Relaxed structures: amorphous B42N30C28 at 3.429 g/cm³

A learned potential made each cell by melting and quenching, and DFT then relaxed it at 0 K.

A cell of the glass, at a fixed density (42 B, 28 C and 30 N atoms), relaxed in r2SCAN+rVV10:
100
Lattice="8.3693 0 0 0 8.3693 0 0 0 8.3693" pbc="T T T"
C 4.178 3.303 0
C 7.617 0.638 0.075
B 0.652 7.134 0.235
N 0.666 0.199 0.321
C 3.309 6.792 0.26
B 4.363 0.696 0.362
C 5.672 5.838 0.355
C 7.128 5.816 0.438
B 4.893 7.043 0.632
B 2.941 2.751 0.749
B 8.286 3.427 0.747
B 1.791 4.834 0.737
B 6.526 3.332 1.069
N 5.075 3.628 1.097
B 1.345 1.201 1.15
N 7.799 6.83 1.207
C 7.42 4.583 1.314
C 5.436 8.178 1.391
B 7.031 8.168 1.428
N 3.845 1.687 1.573
B 5.028 5.063 1.594
B 0.876 6.417 1.648
C 3.381 6.689 1.619
N 0.393 2.222 1.687
N 2.208 3.741 1.77
N 3.717 5.469 2.048
B 7.574 1.613 2.23
B 2.703 0.943 2.288
B 4.864 2.708 2.251
B 4.542 0.547 2.396
N 6.468 2.533 2.372
B 1.284 2.89 2.659
C 1.46 7.405 2.707
B 3.015 7.653 2.696
N 7.584 0.356 2.824
B 3.018 4.472 2.798
C 7.16 4.885 2.762
N 5.753 5.32 2.974
B 1.113 5.983 3.225
C 2.241 1.878 3.426
N 4.165 3.5 3.402
B 7.158 3.497 3.405
B 5.331 6.677 3.468
N 5.103 0.922 3.736
N 0.247 3.286 3.721
N 8.118 5.588 3.695
B 0.551 8.243 3.651
B 6.522 0.365 3.896
N 2.12 5.123 3.944
N 3.907 7.142 3.869
N 6.331 7.317 4.121
C 1.302 1.126 4.242
B 3.267 2.682 4.159
B 5.141 4.371 4.161
B 0.629 4.539 4.411
B 4.13 0.127 4.452
B 0.176 2.104 4.697
N 6.342 3.588 4.703
B 3.192 6.094 4.674
B 7.423 6.575 4.667
N 7.305 1.296 4.986
N 0.112 7.526 5.001
B 6.232 2.205 5.252
N 4.395 5.2 5.271
C 1.968 1.055 5.539
C 3.37 0.649 5.646
C 3.256 3.036 5.734
N 0.23 4.325 5.843
C 1.967 2.533 5.877
B 7.055 4.436 5.943
N 6.807 5.913 5.929
N 2.543 6.652 5.915
B 7.978 0.269 5.978
C 0.652 2.93 6.011
B 1.15 7.286 6.077
C 3.521 4.408 6.199
C 4.021 1.829 6.254
C 5.382 6.019 6.252
C 5.465 1.614 6.393
N 4.944 7.342 6.381
N 1.158 0.389 6.47
B 3.516 7.735 6.531
B 5.778 0.084 6.736
C 2.424 5.374 6.666
B 0.926 5.056 6.971
N 6.308 4.049 7.12
N 0.549 6.493 7.232
B 7.439 6.548 7.305
C 7.134 8.153 7.257
B 6.278 2.629 7.357
C 5.356 5.097 7.472
B 0.753 2.721 7.626
C 4.038 4.506 7.597
B 4.616 1.941 7.688
B 1.819 0.558 7.801
C 3.162 8.125 8.044
C 7.489 2.153 8.123
C 2.938 5.462 8.087
N 0.858 4.125 8.155
N 1.93 1.996 8.266

A cell of the glass, at a fixed density (42 B, 28 C and 30 N atoms), relaxed in r2SCAN+rVV10:
100
Lattice="8.3693 0 0 0 8.3693 0 0 0 8.3693" pbc="T T T"
B 4.469 2.852 0.03
N 1.151 5.642 0.162
C 5.076 5.962 0.199
B 7.515 0.137 0.318
B 1.949 4.332 0.406
C 1.361 8.11 0.48
C 3.757 5.76 0.635
C 7.781 1.584 0.698
C 6.204 5.319 0.652
B 2.25 2.046 0.831
N 1.229 3.184 0.937
C 5.184 0.369 1.246
B 6.6 2.421 1.229
B 0.945 6.684 1.198
B 3.22 7.097 1.239
C 4.161 2.471 1.422
C 3.09 4.674 1.398
C 1.642 0.772 1.452
C 7.368 7.67 1.684
C 5.348 1.701 1.917
B 6.92 4.995 1.884
N 8.035 6.439 1.866
B 0.292 1.266 2.042
C 3.902 3.672 1.969
N 5.98 7.779 2.024
N 3.904 8.198 1.982
N 7.294 3.532 2.113
N 2.073 6.661 2.199
B 0.497 3.446 2.312
C 2.553 0.448 2.523
B 2.225 5.221 2.586
N 7.893 0.211 2.732
B 4.823 7.257 2.658
N 0.824 4.752 3.104
N 0.828 2.227 3.157
B 8.178 5.903 3.289
N 4.613 6.15 3.341
C 1.946 7.677 3.257
B 6.496 0.214 3.398
C 5.615 1.471 3.378
N 6.866 5.298 3.35
B 2.273 1.625 3.497
B 3.967 3.749 3.496
B 6.897 3.882 3.557
N 2.88 4.754 3.841
B 0.431 8.081 3.81
N 3.479 2.397 3.879
B 5.679 5.594 4.069
C 4.432 1.282 4.269
N 5.231 4.004 4.255
B 3.495 6.015 4.282
N 2.775 7.283 4.319
B 1.548 4.486 4.432
N 8.198 6.902 4.432
B 5.963 2.574 4.46
B 0.234 2.342 4.56
B 6.779 7.61 4.73
N 7.376 3.167 4.755
B 3.412 0.132 4.889
N 2.309 1.094 5.039
N 8.343 0.891 5.081
B 2.765 2.506 5.196
N 1.398 3.171 5.206
N 5.887 6.567 5.236
N 1.304 5.364 5.641
C 5.101 1.906 5.66
B 4.744 4.278 5.707
N 3.923 5.573 5.721
B 0.462 6.548 5.73
B 1.192 0.691 5.841
C 7.159 0.263 5.857
C 4.016 2.921 6.068
B 4.655 6.803 6.137
N 3.767 7.998 6.246
B 7.138 3.499 6.253
B 1.19 4.02 6.427
B 2.641 5.424 6.413
N 1.252 7.665 6.361
C 6.002 1.009 6.538
N 6.036 4.574 6.529
B 6.389 6.013 6.493
B 2.555 7.24 6.805
N 7.736 6.424 6.91
C 6.419 2.309 6.98
N 8.275 3.899 7.215
C 7.547 7.904 7.208
C 1.215 1.586 7.301
C 2.464 4.136 7.342
C 3.418 3.037 7.365
B 0.639 0.079 7.521
B 3.381 0.394 7.46
N 5.367 6.807 7.471
C 2.623 1.726 7.663
B 8.275 5.325 7.792
B 5.77 8.309 7.804
B 6 4.304 7.965
B 2.563 6.051 7.963
B 0.317 2.588 8.174
C 5.937 2.851 8.209
C 2.662 7.738 8.318

A cell of the glass, at a fixed density (42 B, 28 C and 30 N atoms), relaxed in r2SCAN+rVV10:
100
Lattice="8.3693 0 0 0 8.3693 0 0 0 8.3693" pbc="T T T"
C 7.173 2.946 0.024
C 2.015 4.408 0.112
C 2.324 0.03 0.184
B 5.854 5.214 0.195
N 3.325 6.186 0.187
B 2.555 1.585 0.258
N 1.166 2.147 0.372
C 0.82 6.62 0.371
B 5.214 8.143 0.393
C 0.858 8.161 0.39
N 4.902 4.186 0.546
N 6.563 7.768 0.56
N 3.96 1.979 0.907
N 7.051 5.473 0.953
C 3.096 7.41 1.073
B 7.076 0.649 1.168
B 3.862 5.136 1.223
N 7.497 3.113 1.505
B 4.217 3.287 1.527
C 2.695 4.106 1.459
C 4.389 7.824 1.528
C 0.126 0.18 1.714
B 0.632 2.523 1.726
B 6.742 6.755 1.657
B 1.06 6.292 1.894
B 4.49 0.916 1.958
B 7.606 4.562 2.013
N 2.379 6.872 2.203
N 6.069 1.069 2.34
C 1.721 3.65 2.4
C 0.71 4.874 2.445
B 5.289 6.878 2.442
C 8.064 7.295 2.374
C 0.707 1.232 2.533
N 4.486 5.582 2.537
B 6.491 2.483 2.576
N 5.026 3.173 2.865
N 3.61 1.124 3.158
B 3.229 6.123 3.176
B 2.013 1.206 3.335
B 5.34 4.61 3.383
N 6.917 4.679 3.433
B 0.368 6.545 3.516
B 8.247 1.617 3.749
B 1.964 2.834 3.833
B 7.234 7.31 3.789
B 6.081 0.491 3.903
C 4.339 2.282 3.867
B 1.265 4.365 3.855
N 5.744 7.353 3.903
B 7.324 3.22 3.994
B 3.38 0.087 4.308
N 2.461 5.187 4.322
C 7.615 5.737 4.279
N 7.568 0.432 4.427
N 3.582 6.975 4.379
C 0.526 3.069 4.541
N 1.866 0.226 4.594
C 1.271 7.237 4.571
C 3.294 2.945 4.673
C 5.212 1.426 4.8
N 4.98 4.913 4.793
B 4.911 6.525 4.934
C 2.408 6.433 5.04
B 3.559 4.403 5.089
N 6.827 3.044 5.403
C 4.068 0.739 5.465
B 8.1 5.766 5.689
B 8 0.016 5.831
B 3.313 2.003 5.848
B 5.785 4.129 5.83
N 0.524 7.067 5.844
C 5.988 1.994 5.923
B 8.324 2.768 5.994
B 1.737 0.605 6.065
N 0.495 1.232 6.452
N 3.434 4.643 6.548
N 4.718 6.766 6.462
B 1.884 6.698 6.603
N 6.9 8.06 6.619
B 4.12 8.185 6.654
N 5.17 2.837 6.806
B 6.331 0.933 7.03
C 6.349 4.951 6.961
C 7.843 4.996 6.986
N 2.54 8.077 7.045
B 3.786 5.871 7.147
N 2.913 2.279 7.217
C 8.215 3.599 7.324
B 2.817 3.743 7.37
C 5.751 6.231 7.37
N 4.933 0.599 7.633
C 6.897 7.148 7.661
B 4.336 1.953 7.766
B 5.865 3.607 7.878
B 0.296 1.077 7.958
C 1.905 5.877 8.069
B 7.932 6.03 8.147
N 7.201 1.507 8.238
B 1 3.435 8.164

A cell of the glass, at a fixed density (42 B, 28 C and 30 N atoms), relaxed in r2SCAN+rVV10:
100
Lattice="8.3693 0 0 0 8.3693 0 0 0 8.3693" pbc="T T T"
B 0.039 0.974 0.068
C 5.35 0.485 0.156
B 6.832 2.884 0.285
N 7.604 6.044 0.339
C 5.031 6.388 0.447
B 7.498 7.509 0.466
N 0.873 4.068 0.609
B 5.087 1.92 0.73
B 1.637 7.303 0.804
C 6.17 4.12 0.917
C 5.973 7.749 0.879
N 2.074 1.938 1.007
N 7.817 1.993 1.018
B 2.213 4.816 1.092
B 0.288 5.281 1.105
N 0.389 8.117 1.127
B 0.817 2.782 1.286
N 2.978 8.107 1.299
B 3.369 2.679 1.452
B 6.835 5.379 1.633
N 1.532 6.059 1.599
B 2.199 0.788 1.825
C 4.533 6.112 1.877
N 4.595 2.165 2.146
B 5.404 3.592 2.133
C 3.061 4.025 2.052
B 7.063 1.767 2.207
C 5.97 7.843 2.349
B 3.646 7.353 2.419
C 4.313 4.707 2.485
N 7.999 5.074 2.498
N 5.853 6.361 2.568
B 0.179 8.223 2.61
N 0.818 3.035 2.712
N 7.147 0.41 2.835
N 6.602 2.957 2.931
B 0.86 5.836 3.013
N 4.783 8.283 3.013
N 1.447 0.674 3.099
B 7.929 3.747 3.133
B 2.103 3.726 3.241
B 4.579 1.309 3.449
B 1.17 2.004 3.675
N 0.426 7.085 3.676
N 2.98 7.174 3.845
C 4.361 5.048 3.931
N 1.691 5.007 3.988
C 5.378 6.167 3.968
B 1.678 7.911 4.154
B 7.197 0.899 4.294
B 5.847 2.85 4.253
B 4.479 7.486 4.263
B 2.972 5.76 4.416
C 2.529 2.599 4.489
N 5.885 1.474 4.625
C 3.516 1.667 4.603
N 8.34 1.996 4.643
C 8.04 3.524 4.664
C 4.914 3.921 4.747
C 6.494 5.854 4.84
B 7.729 6.746 4.784
B 6.655 4.304 5.104
B 0.989 4.303 5.192
N 7.256 8.134 5.231
N 4.626 8.051 5.631
N 1.278 0.1 5.656
C 2.186 3.39 5.697
B 5.944 0.31 5.787
B 0.642 1.426 5.807
N 3.27 5.873 5.942
B 3.986 1.127 6.053
B 3.393 4.391 6.061
N 8.331 6.351 6.249
C 5.991 6.101 6.298
B 8.296 7.851 6.3
B 4.941 3.777 6.351
B 4.579 6.748 6.418
C 0.457 4.981 6.508
C 7.544 4.179 6.746
C 6.197 4.698 6.794
C 4.897 2.344 6.859
B 2.015 8.226 6.903
C 1.707 2.853 7.041
C 7.561 2.835 7.14
C 0.442 2.012 7.16
B 7.216 6.189 7.23
N 3.065 0.728 7.269
C 6.289 0.662 7.299
C 6.317 2.113 7.312
B 2.82 6.235 7.4
N 7.583 0.008 7.586
B 1.399 4.263 7.615
N 1.705 7.133 7.723
C 3.988 4.198 7.779
B 2.673 2.05 7.915
N 4.118 6.944 7.857
N 2.75 4.921 8.047
C 4.061 2.738 8.122
B 5.319 4.884 8.304
B 3.866 8.326 8.325

A cell of the glass, at a fixed density (42 B, 28 C and 30 N atoms), relaxed in r2SCAN+rVV10:
100
Lattice="8.3693 0 0 0 8.3693 0 0 0 8.3693" pbc="T T T"
B 5.408 3.625 0.13
C 2.993 3.734 0.089
B 2.729 6.22 0.409
N 1.794 7.424 0.696
C 3.959 0.456 0.799
B 0.784 4.629 0.809
N 8.289 5.947 0.838
N 6.962 0.056 0.908
N 0.517 1.424 0.911
B 6.139 1.403 0.999
B 8.112 2.732 1.088
N 5.671 6.332 1.122
C 1.907 1.708 1.21
B 6.916 5.385 1.253
N 4.955 4.085 1.433
B 2.606 0.282 1.489
B 3.511 4.106 1.502
C 0.598 7.101 1.539
B 8.285 0.218 1.612
N 5.085 0.618 1.714
N 3.156 5.682 1.732
N 6.855 2.416 1.803
B 6.018 7.648 1.789
N 0.714 3.596 1.895
B 4.654 5.636 1.928
C 1.952 2.651 2.399
B 5.901 3.478 2.381
N 6.945 4.705 2.633
N 2.912 3.658 2.806
N 2.651 0.263 3.036
C 4.877 1.156 3.017
B 2.429 5.121 3.03
C 0.637 6.806 3.045
N 8.103 0.619 3.052
B 7.235 1.863 3.106
B 8.348 4.17 3.074
C 5.024 2.586 3.341
N 6.424 7.267 3.254
N 4.857 5.835 3.4
C 2.032 1.625 3.509
B 6.382 5.708 3.606
C 4.01 0.249 3.731
C 0.902 5.413 3.663
B 1.762 7.636 3.709
B 7.792 7.684 3.744
N 8.115 2.907 3.795
B 0.578 1.526 3.862
C 5.994 1.629 3.864
B 5.004 7.324 3.979
B 3.82 3.083 4.086
B 3.893 5.225 4.207
B 2.216 5.913 4.533
C 2.797 2.046 4.75
N 4.515 4.157 4.997
C 3.708 0.852 5.07
N 6.87 5.369 5.075
C 1.852 7.572 5.143
B 8.083 2.875 5.234
N 0.413 1.466 5.321
C 6.199 1.539 5.282
B 0.064 5.148 5.304
N 7.708 7.68 5.323
N 5.158 7.11 5.513
B 7.536 0.717 5.733
B 5.961 4.242 5.717
B 1.664 2.05 5.841
N 0.6 3.87 5.777
B 6.593 6.738 5.797
C 4.913 1.28 5.923
N 6.701 2.859 5.861
C 2.784 5.465 5.889
C 3 8.134 5.854
B 3.691 4.327 6.135
B 0.73 7.347 6.208
B 3.765 6.678 6.265
B 4.912 8.272 6.475
N 0.397 5.957 6.599
B 1.688 5.379 6.887
N 7.568 0.945 7.215
B 4.569 2.105 7.203
B 0.715 3.587 7.209
C 2.801 0.223 7.257
N 1.451 2.282 7.299
B 6.985 2.367 7.32
C 5.574 4.7 7.287
N 6.629 6.868 7.344
C 4.124 3.702 7.41
B 7.727 5.901 7.728
C 1.444 8.114 7.662
B 0.608 1.051 7.828
N 3.918 6.508 7.808
B 4.125 7.967 7.918
B 6.934 8.192 7.886
C 3.475 1.387 7.972
B 5.344 6.13 7.983
C 7.857 3.456 8.095
N 5.763 2.215 8.169
C 6.886 4.555 8.187
C 1.92 4.718 8.196
C 2.459 2.346 8.354
